Relaxed structures: Immm Sr2PdO3(001) on I4/mmm Th2N2Te(103)

5 cells of Sr2PdO3(001) on 2 of Th2N2Te(103), with [010] along [010]; the film is strained by +2.6% and +2.0% in the plane and −0.8% along its normal. The learned potential PET-MAD placed the film on the substrate, for up to three pairs of terminations. DFT then relaxed up to 6 Å on each side of the interface, with the rest of the substrate held and the rest of the film rigid, and the same atoms of each slab alone.

The interface (28 N, 60 O, 20 Pd, 40 Sr, 14 Te and 28 Th atoms), relaxed in r2SCAN+rVV10:
190
Lattice="4.0962 0 0 0 17.9514 0 0 0 57.6" pbc="T T F"
N 2.045 3.985 6.661
N 4.093 12.961 6.661
Th 2.039 1.733 7.403
Th 4.09 4.74 7.351
Te 2.053 7.841 7.412
Th 4.087 10.709 7.403
Th 2.042 13.716 7.351
Te 0.005 16.817 7.412
N 4.093 2.583 8.12
N 2.045 11.559 8.12
N 2.048 1.248 9.614
N 0 10.223 9.614
Te 2.058 5.013 10.309
Th 4.092 7.956 10.3
Te 0.01 13.989 10.309
Th 2.043 16.932 10.3
Th 4.09 2.04 10.423
Th 2.042 11.015 10.423
N 2.047 8.823 11.098
N 4.095 17.799 11.098
N 0 7.429 12.566
N 2.048 16.405 12.566
Te 2.048 2.24 13.313
Th 0 5.196 13.278
Th 2.048 8.261 13.347
Te 0 11.216 13.313
Th 2.048 14.172 13.278
Th 0 17.236 13.347
N 2.048 6.027 14.059
N 0 15.003 14.059
N 0 4.625 15.552
N 2.048 13.601 15.552
Th 0 2.392 16.264
Th 2.048 5.457 16.333
Te 0 8.412 16.299
Th 2.048 11.368 16.264
Th 0 14.432 16.333
Te 2.048 17.388 16.299
N 2.048 3.223 17.045
N 0 12.199 17.045
N 0 1.821 18.538
N 2.048 10.797 18.538
Th 2.048 2.653 19.319
Te 0 5.608 19.285
Th 2.048 8.564 19.25
Th 0 11.628 19.319
Te 2.048 14.584 19.285
Th 0 17.539 19.25
N 2.048 0.419 20.031
N 0 9.395 20.031
N 2.077 7.972 21.489
N 4.078 16.959 21.536
Th 2.115 5.735 22.2
Te 0.007 2.839 22.339
Th 0.03 8.831 22.26
Te 2.019 11.772 22.263
Th 4.047 14.749 22.261
Th 2.028 17.808 22.344
N 0.066 6.586 22.949
N 2.002 15.546 23.054
N 2.182 5.316 24.535
N 3.984 14.094 24.553
Te 2.027 8.982 25.069
Te 0.114 0.022 25.202
Th 0.072 6.225 25.187
Th 3.858 11.849 25.197
Th 2.005 14.898 25.336
Th 2.307 3.211 25.512
N 1.833 12.599 25.839
N 0.247 4.063 26.054
O 2.598 14.815 27.849
O 3.084 6.944 27.933
O 3.51 11.016 27.919
O 2.449 3.223 27.958
Sr 0.909 8.9 28.131
O 2.565 0.046 28.202
Sr 0.441 1.661 28.203
Sr 0.524 16.36 28.24
Sr 0.906 5.215 28.31
Sr 1.475 12.532 28.266
Pd 2.658 3.382 30.033
Pd 2.998 7.052 29.988
O 0.944 7.198 30.021
O 1.204 10.602 30.018
Pd 3.261 10.819 29.982
O 0.732 14.331 30.012
Pd 2.773 14.597 29.959
O 0.614 3.576 30.102
O 0.591 0.002 30.153
Pd 2.639 0.025 30.171
Sr 0.81 5.358 31.911
Sr 0.97 8.935 31.884
Sr 0.899 12.579 31.871
Sr 0.739 16.161 31.934
Sr 0.696 1.757 31.955
O 2.947 7.142 32.047
O 3.105 10.75 32.03
O 2.833 14.369 32.009
O 2.748 3.557 32.06
O 2.73 17.939 32.206
O 0.825 1.794 34.336
O 0.825 5.384 34.336
O 0.825 8.975 34.336
O 0.825 12.565 34.336
O 0.825 16.155 34.336
Sr 2.873 3.559 34.512
Sr 2.873 7.149 34.512
Sr 2.873 10.739 34.512
Sr 2.873 14.329 34.512
Sr 2.873 17.92 34.512
O 2.868 1.72 36.382
Pd 0.822 1.807 36.374
O 2.868 5.31 36.382
Pd 0.822 5.397 36.374
O 2.868 8.9 36.382
Pd 0.822 8.988 36.374
O 2.868 12.491 36.382
Pd 0.822 12.578 36.374
O 2.868 16.081 36.382
Pd 0.822 16.168 36.374
Sr 2.871 3.559 38.239
Sr 2.871 7.149 38.239
Sr 2.871 10.739 38.239
Sr 2.871 14.33 38.239
Sr 2.871 17.92 38.239
O 0.825 1.794 38.414
O 0.825 5.385 38.414
O 0.825 8.975 38.414
O 0.825 12.565 38.414
O 0.825 16.156 38.414
O 2.873 -0.001 40.678
O 2.873 3.589 40.678
O 2.873 7.179 40.678
O 2.873 10.77 40.678
O 2.873 14.36 40.678
Sr 0.825 1.763 40.853
Sr 0.825 5.354 40.853
Sr 0.825 8.944 40.853
Sr 0.825 12.534 40.853
Sr 0.825 16.125 40.853
Pd 2.87 0.012 42.715
O 0.82 3.515 42.724
Pd 2.87 3.602 42.715
O 0.82 7.105 42.724
Pd 2.87 7.192 42.715
O 0.82 10.695 42.724
Pd 2.87 10.783 42.715
O 0.82 14.286 42.724
Pd 2.87 14.373 42.715
O 0.82 17.876 42.724
Sr 0.823 1.764 44.58
Sr 0.823 5.354 44.58
Sr 0.823 8.944 44.58
Sr 0.823 12.535 44.58
Sr 0.823 16.125 44.58
O 2.873 -0.001 44.755
O 2.873 3.59 44.755
O 2.873 7.18 44.755
O 2.873 10.77 44.755
O 2.873 14.361 44.755
O 0.829 1.795 47.007
O 0.829 5.385 47.007
O 0.829 8.976 47.007
O 0.829 12.566 47.007
O 0.829 16.156 47.007
Sr 2.868 3.559 47.188
Sr 2.868 7.149 47.188
Sr 2.868 10.74 47.188
Sr 2.868 14.33 47.188
Sr 2.868 17.92 47.188
Pd 0.826 1.807 49.047
Pd 0.826 5.397 49.047
Pd 0.826 8.987 49.047
Pd 0.826 12.577 49.047
Pd 0.826 16.168 49.047
O 2.873 1.723 49.11
O 2.873 5.313 49.11
O 2.873 8.903 49.11
O 2.873 12.493 49.11
O 2.873 16.084 49.11
Sr 2.872 3.559 50.909
Sr 2.872 7.149 50.909
Sr 2.872 10.74 50.909
Sr 2.872 14.33 50.909
Sr 2.872 17.92 50.909
O 0.828 1.808 51.071
O 0.828 5.398 51.071
O 0.828 8.989 51.071
O 0.828 12.579 51.071
O 0.828 16.169 51.071

The strained slab of Immm Sr2PdO3(001) alone (60 O, 20 Pd and 40 Sr atoms), relaxed in r2SCAN+rVV10:
120
Lattice="4.0962 0 0 0 17.9514 0 0 0 38.4" pbc="T T F"
O 2.926 0.017 7.668
O 2.925 3.607 7.668
O 2.925 7.197 7.668
O 2.926 10.788 7.668
O 2.924 14.378 7.668
Sr 0.878 1.773 7.854
Sr 0.876 5.363 7.854
Sr 0.874 8.954 7.854
Sr 0.881 12.544 7.854
Sr 0.873 16.134 7.854
Pd 2.925 0.013 9.695
O 0.876 3.536 9.654
Pd 2.925 3.603 9.695
O 0.877 7.126 9.654
Pd 2.925 7.193 9.695
O 0.877 10.715 9.654
Pd 2.925 10.784 9.695
O 0.876 14.307 9.654
Pd 2.925 14.373 9.695
O 0.877 17.896 9.654
Sr 0.876 1.776 11.564
Sr 0.877 5.366 11.564
Sr 0.877 8.956 11.564
Sr 0.876 12.546 11.564
Sr 0.877 16.137 11.564
O 2.925 0.005 11.745
O 2.925 3.595 11.745
O 2.925 7.185 11.745
O 2.926 10.775 11.745
O 2.925 14.365 11.745
O 0.877 1.801 13.99
O 0.877 5.391 13.99
O 0.877 8.982 13.99
O 0.877 12.572 13.99
O 0.877 16.162 13.99
Sr 2.925 3.566 14.166
Sr 2.925 7.156 14.166
Sr 2.925 10.746 14.166
Sr 2.925 14.336 14.166
Sr 2.925 17.927 14.166
O 2.921 1.727 16.036
Pd 0.874 1.814 16.027
O 2.921 5.317 16.036
Pd 0.874 5.404 16.027
O 2.921 8.907 16.036
Pd 0.874 8.995 16.027
O 2.921 12.498 16.036
Pd 0.874 12.585 16.027
O 2.921 16.088 16.036
Pd 0.874 16.175 16.027
Sr 2.923 3.566 17.892
Sr 2.923 7.156 17.892
Sr 2.923 10.746 17.892
Sr 2.923 14.337 17.892
Sr 2.923 17.927 17.892
O 0.877 1.802 18.067
O 0.877 5.392 18.067
O 0.877 8.982 18.067
O 0.877 12.572 18.067
O 0.877 16.163 18.067
O 2.925 0.006 20.331
O 2.925 3.596 20.331
O 2.925 7.186 20.331
O 2.925 10.777 20.331
O 2.925 14.367 20.331
Sr 0.877 1.77 20.507
Sr 0.877 5.361 20.507
Sr 0.877 8.951 20.507
Sr 0.877 12.541 20.507
Sr 0.877 16.131 20.507
Pd 2.922 0.019 22.369
O 0.872 3.522 22.377
Pd 2.922 3.609 22.369
O 0.872 7.112 22.377
Pd 2.922 7.199 22.369
O 0.872 10.702 22.377
Pd 2.922 10.79 22.369
O 0.872 14.293 22.377
Pd 2.922 14.38 22.369
O 0.872 17.883 22.377
Sr 0.875 1.771 24.234
Sr 0.875 5.361 24.234
Sr 0.875 8.951 24.234
Sr 0.875 12.542 24.234
Sr 0.875 16.132 24.234
O 2.925 0.006 24.409
O 2.925 3.597 24.409
O 2.925 7.187 24.409
O 2.925 10.777 24.409
O 2.925 14.367 24.409
O 0.881 1.802 26.66
O 0.881 5.392 26.66
O 0.881 8.983 26.66
O 0.881 12.573 26.66
O 0.881 16.163 26.66
Sr 2.92 3.566 26.842
Sr 2.92 7.156 26.842
Sr 2.92 10.747 26.842
Sr 2.92 14.337 26.842
Sr 2.92 17.927 26.842
Pd 0.878 1.814 28.701
Pd 0.878 5.404 28.701
Pd 0.878 8.994 28.701
Pd 0.878 12.584 28.701
Pd 0.878 16.175 28.701
O 2.925 1.73 28.764
O 2.925 5.32 28.764
O 2.925 8.91 28.764
O 2.925 12.501 28.764
O 2.925 16.091 28.764
Sr 2.924 3.566 30.563
Sr 2.924 7.157 30.563
Sr 2.924 10.747 30.563
Sr 2.924 14.337 30.563
Sr 2.924 17.927 30.563
O 0.88 1.815 30.725
O 0.88 5.405 30.725
O 0.88 8.996 30.725
O 0.88 12.586 30.725
O 0.88 16.176 30.725
